Relaxed surfaces of Mg3MoS2O12 (I41/amd)

Miller indices refer to the conventional cell with roughly a = 6.7 Å, c = 17.8 Å. A slab's termination, or an adsorbate's site, needn't be the most stable one. Unless it was free, the lattice is the bulk crystal's, which may come from another functional.

A (103) slab (18 Mg, 6 Mo, 72 O and 12 S atoms), relaxed in r2SCAN with the first 36 atoms held:
108
Lattice="6.5778 0 0 -3.2889 13.4484 0 0 0 26.9781" pbc="T T F"
Mg 3.289 3.797 11.813
Mg 0 8.23 11.76
Mg 3.289 12.812 11.866
O -1.913 8.581 12.139
O 1.913 8.581 12.139
O 0 1.66 12.321
O 1.179 4.206 12.255
O 5.399 4.206 12.255
O -1.174 13.192 12.277
O 1.174 13.192 12.277
O 3.289 6.123 12.597
O 0 10.589 12.572
O 3.289 1.839 12.804
O 0 6.298 12.786
O 3.289 11.057 12.787
S 3.289 0.36 12.942
S 0 4.821 12.918
Mo 3.289 9.314 12.93
Mo 0 1.384 14.048
S 0 10.338 14.036
S 3.289 5.877 14.06
O 3.289 4.4 14.192
O 0 8.859 14.174
O 3.289 13.09 14.191
O 3.289 0.109 14.406
O 0 4.575 14.381
O 2.11 6.492 14.723
O 4.468 6.492 14.723
O 3.289 9.038 14.657
O -1.174 10.954 14.701
O 1.174 10.954 14.701
O 1.376 2.117 14.839
O 5.202 2.117 14.839
Mg 3.289 11.335 15.112
Mg 3.289 2.468 15.218
Mg 0 6.901 15.165
O 0 2.649 6.819
O 1.471 0.163 6.999
O 5.107 0.163 6.999
Mg 0 4.459 7.433
Mo 0 1.006 7.499
O 2.088 4.918 7.677
O 4.49 4.918 7.677
Mg 0 13.361 7.721
O 0 6.551 7.751
O -1.206 9.302 7.933
O 1.206 9.302 7.933
Mg 3.289 9.011 8.075
O 3.289 2.134 8.236
O 3.289 6.983 8.164
O 3.289 11.218 8.238
O 0 11.399 8.248
S 3.289 5.482 8.294
S 0 9.932 8.494
O 0 1.171 9.254
O 0 4.477 9.535
Mo 0 6.278 9.454
S 3.289 1.896 9.672
S 3.289 11.122 9.69
O 3.289 0.395 9.794
O 3.289 5.222 9.78
O 3.289 9.666 10.017
O 0 9.806 9.996
O -1.353 7.072 10.266
O 1.353 7.072 10.266
O -2.127 11.809 10.33
O 2.127 11.809 10.33
O 2.131 2.517 10.378
O 4.447 2.517 10.378
Mg 0 2.728 10.587
Mg 3.289 7.096 10.809
Mg 0 11.821 10.813
Mg 0 3.602 16.169
Mg 0 12.326 16.165
Mg 3.289 7.97 16.391
O -1.158 8.181 16.6
O 1.158 8.181 16.6
O -2.127 12.338 16.648
O 2.127 12.338 16.648
O 1.936 3.627 16.712
O 4.642 3.627 16.712
O 3.289 0.892 16.982
O 0 1.032 16.961
O 0 5.476 17.198
O 0 10.303 17.184
S 0 8.802 17.306
S 3.289 13.024 17.288
O 3.289 6.221 17.443
Mo 3.289 4.42 17.524
O 3.289 9.527 17.724
S 3.289 0.766 18.484
S 0 5.216 18.684
O 0 8.564 18.742
O 0 12.747 18.73
O 3.289 12.929 18.74
O 0 3.715 18.814
Mg 0 1.687 18.903
O 2.083 1.396 19.045
O 4.495 1.396 19.045
O 3.289 4.147 19.227
O -1.201 5.78 19.301
O 1.201 5.78 19.301
Mg 0 10.785 19.257
Mg 3.289 6.239 19.545
Mo 3.289 9.692 19.479
O -1.818 10.535 19.979
O 1.818 10.535 19.979
O 3.289 8.05 20.159
